Relaxed point defects in FeCo2B (Pnma)

Each is one defect in a periodic cell, named by the atoms that it adds and removes. Nearby atoms may have rearranged, and its site needn't be the most stable one. Unless it was free, the lattice is the bulk crystal's, which may come from another functional.

Ga in place of one Fe atom (B24Co48Fe23Ga, net moment 129.9 μB), relaxed in r2SCAN:
96
Lattice="-5.2559 -6.5226 -4.4399 -5.2559 6.5226 -4.4399 0 0 -13.3196" pbc="T T T"
Fe -7.984 -1.624 -19.433
Co -9.565 0.333 -19.258
Co -6.957 -3.596 -18.474
Co -6.935 0.342 -18.441
Co -6.935 2.922 -18.441
B -8.459 1.632 -18.116
B -7.29 -1.64 -17.409
Ga -5.183 -4.89 -17.22
Fe -5.146 1.632 -17.202
Co -8.811 -0.345 -17.06
Co -6.202 -2.915 -16.219
Co -6.187 -0.345 -16.228
Co -6.187 3.609 -16.228
Fe -7.769 1.632 -16.086
B -4.667 -1.65 -15.891
B -4.668 4.915 -15.89
B -5.834 1.632 -15.178
B -5.839 -4.891 -15.098
Fe -7.977 -1.638 -14.992
Fe -2.728 -1.634 -14.993
Co -4.31 -3.592 -14.819
Co -9.566 0.342 -14.849
Co -4.309 0.342 -14.848
Co -4.309 2.923 -14.848
Co -6.948 -3.596 -13.987
Co -6.939 0.342 -14.009
Co -1.701 0.338 -14.034
Co -6.939 2.923 -14.009
Fe -5.358 -1.623 -13.86
Fe -5.357 4.887 -13.859
B -8.46 1.632 -13.68
B -3.206 1.632 -13.667
B -7.297 -1.631 -12.958
B -2.033 -1.618 -12.968
Fe -5.139 -4.89 -12.764
Fe -5.145 1.632 -12.772
Co -3.555 -2.913 -12.62
Co -8.822 -0.342 -12.633
Co -3.567 -0.341 -12.629
Co -3.566 3.605 -12.629
Co -6.189 -2.917 -11.782
Co -6.19 -0.34 -11.79
Co -0.946 -0.342 -11.779
Co -6.19 3.604 -11.79
Fe -7.774 1.632 -11.65
Fe -2.51 1.632 -11.63
B -4.664 -1.627 -11.447
B -4.664 4.891 -11.447
B -5.837 -4.89 -10.741
B -5.835 1.632 -10.745
Fe -7.988 -1.629 -10.557
Fe -2.72 -1.62 -10.553
Co -4.31 -3.6 -10.41
Co -4.311 0.341 -10.407
Co -9.57 0.351 -10.431
Co -4.311 2.924 -10.407
Co -6.95 -3.601 -9.571
Co -6.935 0.34 -9.574
Co -6.935 2.924 -9.573
Co -1.691 0.337 -9.547
Fe -5.36 -1.628 -9.425
Fe -5.361 4.892 -9.425
B -8.449 1.632 -9.255
B -3.212 1.632 -9.234
B -7.301 -1.621 -8.525
B -2.041 -1.628 -8.518
Fe -5.147 -4.89 -8.356
Fe -5.148 1.632 -8.33
Co -3.566 -2.917 -8.193
Co -8.817 -0.34 -8.195
Co -3.571 -0.34 -8.181
Co -3.571 3.604 -8.181
Co -6.195 -2.915 -7.363
Co -6.197 -0.339 -7.347
Co -0.934 -0.342 -7.342
Co -6.197 3.603 -7.347
Fe -7.772 1.632 -7.212
Fe -2.519 1.632 -7.207
B -4.673 -1.633 -7.019
B -4.673 4.897 -7.019
B -5.865 -4.89 -6.37
B -5.841 1.632 -6.299
Fe -2.732 -1.629 -6.117
Co -4.314 -3.609 -5.991
Co -4.318 0.343 -5.966
Co -4.318 2.921 -5.966
Co -1.694 0.343 -5.132
Fe -5.358 -1.636 -4.997
Fe -5.358 4.9 -4.997
B -3.216 1.632 -4.798
B -2.046 -1.638 -4.085
Co -3.561 -2.919 -3.755
Co -3.573 -0.35 -3.75
Co -3.573 3.614 -3.75
Co -0.94 -0.343 -2.923
Fe -2.539 1.632 -2.776

Ga in place of one Co atom (B24Co47Fe24Ga, net moment 130.8 μB), relaxed in r2SCAN:
96
Lattice="-5.2559 -6.5226 -4.4399 -5.2559 6.5226 -4.4399 0 0 -13.3196" pbc="T T T"
Fe -7.977 -1.684 -19.429
Ga -9.493 0.35 -19.336
Co -6.933 2.937 -18.463
Co -6.94 -3.608 -18.442
Co -6.911 0.364 -18.442
B -8.431 1.708 -17.999
B -7.299 -1.615 -17.397
Fe -5.149 -4.885 -17.229
Fe -5.15 1.624 -17.216
Co -8.834 -0.338 -17.084
Co -6.197 -2.919 -16.229
Co -6.195 -0.344 -16.219
Co -6.222 3.587 -16.223
Fe -7.78 1.611 -16.03
B -4.67 4.804 -15.952
B -4.674 -1.634 -15.898
B -5.92 -4.817 -15.223
B -5.834 1.613 -15.181
Fe -7.992 -1.615 -15.006
Fe -2.732 -1.631 -14.992
Co -4.318 2.906 -14.857
Co -4.309 -3.648 -14.846
Co -9.58 0.341 -14.847
Co -4.312 0.328 -14.845
Co -6.962 -3.581 -14
Co -6.937 0.335 -13.996
Co -1.681 0.336 -14.002
Co -6.946 2.911 -14.005
Fe -5.353 -1.644 -13.862
Fe -5.386 4.866 -13.895
B -8.469 1.624 -13.673
B -3.212 1.622 -13.681
B -7.3 -1.622 -12.968
B -2.037 -1.615 -12.956
Fe -5.156 -4.858 -12.758
Fe -5.148 1.633 -12.771
Co -3.554 -2.916 -12.617
Co -8.822 -0.336 -12.624
Co -3.571 -0.339 -12.623
Co -3.571 3.612 -12.638
Co -6.196 -2.908 -11.783
Co -0.924 -0.359 -11.773
Co -6.191 -0.34 -11.786
Co -6.196 3.61 -11.796
Fe -2.553 1.627 -11.651
Fe -7.781 1.633 -11.642
B -4.663 -1.627 -11.452
B -4.674 4.902 -11.469
B -5.841 -4.896 -10.746
B -5.842 1.639 -10.747
Fe -7.98 -1.618 -10.548
Fe -2.733 -1.617 -10.542
Co -4.319 -3.6 -10.403
Co -9.577 0.341 -10.404
Co -4.323 0.35 -10.406
Co -4.324 2.93 -10.411
Co -6.931 -3.604 -9.576
Co -6.929 0.347 -9.566
Co -1.725 0.372 -9.555
Co -6.938 2.925 -9.567
Fe -5.353 -1.625 -9.423
Fe -5.357 4.898 -9.43
B -8.464 1.622 -9.256
B -3.232 1.649 -9.225
B -7.287 -1.641 -8.525
B -2.046 -1.622 -8.523
Fe -5.15 -4.896 -8.333
Fe -5.15 1.636 -8.321
Co -3.564 -2.919 -8.188
Co -8.805 -0.371 -8.194
Co -3.579 -0.343 -8.184
Co -3.573 3.616 -8.184
Co -0.938 -0.332 -7.363
Co -6.188 -2.926 -7.349
Co -6.197 -0.347 -7.341
Fe -7.704 1.664 -7.288
Co -6.181 3.622 -7.35
Fe -2.523 1.634 -7.208
B -4.667 -1.637 -7.007
B -4.66 4.907 -6.998
B -5.837 -4.894 -6.303
B -5.83 1.633 -6.287
Fe -2.727 -1.629 -6.116
Co -4.314 -3.599 -5.966
Co -4.308 0.343 -5.967
Co -4.306 2.923 -5.974
Co -1.687 0.339 -5.132
Fe -5.361 -1.625 -4.984
Fe -5.353 4.891 -4.974
B -3.204 1.632 -4.792
B -2.041 -1.628 -4.089
Co -3.568 -0.344 -3.751
Co -3.543 3.576 -3.758
Co -3.571 -2.917 -3.749
Co -0.937 -0.341 -2.91
Fe -2.519 1.618 -2.758

Ga in place of one B atom (B23Co48Fe24Ga, net moment 133.2 μB), relaxed in r2SCAN:
96
Lattice="-5.2559 -6.5226 -4.4399 -5.2559 6.5226 -4.4399 0 0 -13.3196" pbc="T T T"
Fe -8.004 -1.573 -19.436
Co -9.729 0.285 -19.377
Co -6.961 -3.598 -18.473
Co -6.669 0.21 -18.437
Co -6.668 3.054 -18.437
Ga -8.361 1.632 -18.17
B -7.29 -1.611 -17.431
Fe -5.173 -4.89 -17.215
Fe -5.112 1.632 -17.162
Co -8.824 -0.395 -17.056
Co -6.27 -2.908 -16.261
Co -6.202 -0.348 -16.181
Co -6.202 3.612 -16.181
B -4.693 -1.635 -15.914
Fe -7.793 1.632 -15.892
B -4.692 4.899 -15.914
B -5.91 -4.89 -15.196
B -5.818 1.632 -15.149
Fe -2.748 -1.685 -14.996
Fe -7.999 -1.614 -14.984
Co -4.473 -3.544 -14.938
Co -9.594 0.34 -14.842
Co -4.3 0.338 -14.849
Co -4.3 2.926 -14.848
Co -6.978 -3.589 -14.017
Co -6.939 0.34 -13.97
Co -1.705 0.339 -14.033
Co -6.939 2.924 -13.971
Fe -5.365 -1.621 -13.86
Fe -5.366 4.885 -13.86
B -8.48 1.632 -13.657
B -3.217 1.632 -13.678
B -7.303 -1.624 -12.961
B -2.034 -1.648 -12.991
Fe -5.256 -4.89 -12.782
Fe -5.146 1.632 -12.766
Co -3.568 -2.863 -12.616
Co -8.829 -0.336 -12.626
Co -3.568 -0.336 -12.632
Co -3.568 3.6 -12.632
Co -6.208 -2.909 -11.786
Co -1.014 -0.35 -11.821
Co -6.194 -0.338 -11.777
Co -6.194 3.603 -11.777
Fe -2.555 1.632 -11.655
Fe -7.772 1.632 -11.644
B -4.675 -1.627 -11.455
B -4.675 4.891 -11.454
B -5.855 -4.891 -10.737
B -5.837 1.632 -10.744
Fe -7.979 -1.614 -10.549
Fe -2.743 -1.644 -10.544
Co -4.338 -3.599 -10.402
Co -4.318 0.341 -10.408
Co -9.563 0.36 -10.424
Co -4.318 2.923 -10.408
Co -6.944 -3.596 -9.567
Co -6.936 0.35 -9.571
Co -1.722 0.33 -9.577
Co -6.937 2.914 -9.571
Fe -5.358 -1.624 -9.426
Fe -5.358 4.888 -9.426
B -8.473 1.632 -9.226
B -3.222 1.632 -9.233
B -7.288 -1.622 -8.521
B -2.047 -1.634 -8.521
Fe -5.16 -4.89 -8.332
Fe -5.14 1.632 -8.334
Co -3.573 -2.922 -8.186
Co -8.808 -0.321 -8.196
Co -3.57 -0.349 -8.187
Co -3.57 3.613 -8.187
Co -6.158 -0.342 -7.374
Co -6.158 3.606 -7.374
Co -6.194 -2.914 -7.347
Co -0.952 -0.349 -7.346
Fe -7.718 1.633 -7.266
Fe -2.526 1.632 -7.21
B -4.659 -1.637 -7
B -4.659 4.901 -7
B -5.844 -4.89 -6.312
B -5.804 1.632 -6.297
Fe -2.723 -1.644 -6.11
Co -4.307 -3.618 -5.984
Co -4.27 0.333 -5.972
Co -4.27 2.931 -5.972
Co -1.688 0.338 -5.127
Fe -5.313 -1.696 -4.965
Fe -5.313 4.96 -4.965
B -3.203 1.632 -4.795
B -2.032 -1.636 -4.082
Co -3.552 -2.937 -3.757
Co -3.56 -0.355 -3.749
Co -3.56 3.619 -3.749
Co -0.938 -0.345 -2.907
Fe -2.52 1.632 -2.776
